Relaxed point defects in Au3I2Br (Cmme)

Each is one defect in a periodic cell, named by the atoms that it adds and removes. Nearby atoms may have rearranged, and its site needn't be the most stable one. Unless it was free, the lattice is the bulk crystal's, which may come from another functional.

One interstitial H atom (Au36Br12HI24, charge +1), loosely relaxed in r2SCAN+rVV10:
73
Lattice="9.0877 -2.9348 0 0 11.7392 0 0 5.8696 20.5335" pbc="T T T"
I 6.018 -1.469 1.416
I 2.996 1.457 1.395
I 9.049 1.471 1.403
I 6.014 4.393 1.423
I 2.993 7.34 1.415
I 9.051 7.33 1.401
Au 6.035 -0.01 3.611
Au 9.063 0.002 3.587
Au 3.009 2.918 3.59
Au 6.035 2.927 3.612
Au 9.067 2.925 3.601
Au 3.008 5.868 3.598
Au 6.04 5.858 3.613
Au 9.069 5.872 3.595
Au 3.017 8.8 3.608
Au 6.042 8.802 3.605
Au 9.073 8.793 3.591
Au 3.01 11.742 3.594
I 6.044 1.46 5.792
I 3.021 4.389 5.768
I 9.077 4.404 5.773
I 6.048 7.335 5.787
I 3.028 10.279 5.778
I 9.075 10.27 5.762
Br 2.977 1.458 8.338
Br 0.055 4.391 8.275
Br 6.064 4.373 8.318
Br 3.041 7.34 8.31
Br 0.005 10.278 8.3
Br 6.07 10.29 8.309
Au 7.63 1.461 10.218
Au 7.65 10.274 10.205
Au 4.529 1.47 10.254
Au 1.539 4.413 10.255
Au 4.55 4.407 10.269
Au 7.587 4.404 10.257
Au 1.521 7.341 10.256
Au 4.56 7.34 10.255
Au 7.59 7.349 10.259
Au 1.514 10.264 10.255
Au 4.556 10.272 10.256
Au 1.476 13.209 10.306
Br 3.032 4.442 12.233
Br 0.005 7.345 12.219
Br 6.074 7.363 12.215
Br 3.029 10.245 12.213
Br 6.109 13.191 12.164
Br 9.072 10.283 12.295
H 1.703 13.23 13.99
I 6.029 4.394 14.739
I 3.213 13.203 14.675
I 9.067 1.47 14.76
I 3 7.34 14.758
I 9.063 7.339 14.775
I 6.003 10.283 14.751
Au 5.998 2.932 16.92
Au 9.044 2.935 16.95
Au 2.99 5.845 16.914
Au 6.015 5.86 16.929
Au 2.967 8.829 16.92
Au 5.977 8.805 16.934
Au 8.987 8.818 16.941
Au 9.005 11.737 16.931
Au 2.88 11.781 16.948
Au 5.964 11.755 16.925
Au 2.905 14.647 16.928
Au 9.035 5.862 16.962
I 9.036 4.386 19.137
I 5.979 7.328 19.105
I 2.958 10.29 19.103
I 9.003 10.286 19.122
I 5.965 13.219 19.11
I 2.96 16.122 19.098

One interstitial H atom (Au36Br12HI24, charge -1), loosely relaxed in r2SCAN+rVV10:
73
Lattice="9.0877 -2.9348 0 0 11.7392 0 0 5.8696 20.5335" pbc="T T T"
I 6.1 -1.549 1.337
I 6.082 4.481 1.321
I 3.042 7.337 1.304
I 3.115 1.47 1.365
I 0.072 4.438 1.396
I 0.071 10.23 1.373
Au 6.213 -0.038 3.476
Au 0.16 2.923 3.544
Au 6.216 2.976 3.47
Au 3.13 5.904 3.523
Au 3.109 8.78 3.517
Au 0.104 11.712 3.544
Au 3.164 0.01 3.556
Au 3.186 2.921 3.559
Au 0.143 5.896 3.597
Au 6.149 5.884 3.559
Au 0.085 8.799 3.591
Au 6.149 8.78 3.564
I 6.442 1.469 5.592
I 3.203 4.44 5.685
I 3.192 10.233 5.688
I 0.176 13.169 5.711
I 6.205 7.331 5.759
I 0.138 7.373 5.8
Br 3.58 1.494 7.57
Br 6.041 10.313 8.229
Br 0.201 4.141 8.31
Br 6.107 4.352 8.332
Br 3.066 7.32 8.253
Br 0.064 10.492 8.359
Au 3.151 13.164 9.917
Au 7.682 1.459 10.174
Au 7.685 4.402 10.219
Au 1.552 7.314 10.205
Au 4.557 7.277 10.225
Au 4.44 10.305 10.157
Au 1.619 4.219 10.328
Au 4.548 4.272 10.264
Au 7.625 7.376 10.301
Au 7.321 10.312 10.345
Au 1.55 10.412 10.33
H 3.005 13.111 11.623
Au 1.291 13.17 11.738
Br 6.029 1.681 11.938
Br 6.04 7.206 12.202
Br 0.084 7.352 12.202
Br 3.096 4.545 12.291
Br 3.099 10.04 12.253
Br 8.149 10.316 12.654
I 8.914 1.479 14.776
I 5.995 4.381 14.77
I 2.924 7.291 14.806
I 8.968 7.321 14.761
I 2.901 13.238 14.764
I 5.674 10.281 14.957
Au 9.017 5.851 16.944
Au 8.951 8.805 16.92
Au 8.975 11.729 16.925
Au 5.997 2.949 16.976
Au 9.036 2.935 16.959
Au 2.976 5.835 16.984
Au 6.004 5.85 16.957
Au 2.918 8.78 16.98
Au 2.885 11.765 16.96
Au 2.955 14.669 16.964
Au 5.939 8.757 17.061
Au 5.931 11.782 17.072
I 0.022 7.338 19.149
I 2.98 10.286 19.135
I 9.011 10.265 19.109
I 6.059 7.247 19.201
I 6.072 13.287 19.211
I 2.985 16.109 19.169

One interstitial H atom (Au36Br12HI24, atomic moments summing to 0.7 μB), loosely relaxed in r2SCAN+rVV10:
73
Lattice="9.0877 -2.9348 0 0 11.7392 0 0 5.8696 20.5335" pbc="T T T"
I 6.009 -1.475 1.415
I 9.061 1.435 1.409
I 3.018 1.487 1.369
I 6.054 4.391 1.401
I 3.005 7.297 1.376
I 9.067 7.353 1.417
Au 2.981 8.778 3.544
Au 2.975 11.752 3.544
Au 6.011 -0.015 3.608
Au 9.053 -0.008 3.618
Au 3.002 2.922 3.579
Au 6.032 2.929 3.596
Au 9.062 2.91 3.586
Au 6.031 5.849 3.597
Au 3.006 5.852 3.582
Au 9.05 5.864 3.587
Au 6.01 8.796 3.602
Au 9.041 8.803 3.621
I 2.915 10.268 5.697
I 5.984 1.467 5.779
I 3.002 4.379 5.765
I 9.049 4.383 5.756
I 6.007 7.316 5.777
I 9.02 10.275 5.809
Br 5.587 10.274 8.103
Br 0.034 4.505 8.181
Br 0.034 10.148 8.176
Br 6.084 4.4 8.339
Br 3.023 7.245 8.33
Br 2.982 1.544 8.443
Au 7.623 10.262 9.623
Au 7.639 1.318 10.153
Au 1.471 4.376 10.215
Au 4.585 7.346 10.248
Au 7.632 7.481 10.156
Au 1.442 10.281 10.227
Au 4.357 10.276 10.214
Au 1.107 13.202 10.189
Au 4.557 4.388 10.287
Au 7.594 4.411 10.285
Au 1.508 7.323 10.278
Au 4.591 13.188 10.287
Br 2.978 4.358 12.186
Br 0.001 7.354 12.245
Br 6.151 7.49 12.153
Br 2.926 10.317 12.237
Br 6.193 13.049 12.164
Br 0.144 13.212 12.694
H 1.318 13.22 13.648
I 6.095 4.426 14.772
I 0.026 4.451 14.831
I 3.061 7.342 14.776
I 0.024 10.25 14.849
I 6.044 10.269 14.831
I 3.282 13.225 14.79
Au 6.082 2.961 16.972
Au 0.017 5.902 17.013
Au 3.049 5.872 16.963
Au 6.071 5.882 16.974
Au 0.006 8.804 17.028
Au 3.032 8.813 16.964
Au 6.054 8.807 17.009
Au 9.084 8.834 16.994
Au 3.016 11.77 16.988
Au 6.067 11.757 17
Au 0.007 14.685 16.987
Au 3.022 14.679 16.983
I 9.084 4.409 19.214
I 6.056 7.325 19.179
I 3.013 10.279 19.153
I 9.075 10.294 19.185
I 6.05 13.241 19.167
I 3.011 16.154 19.16
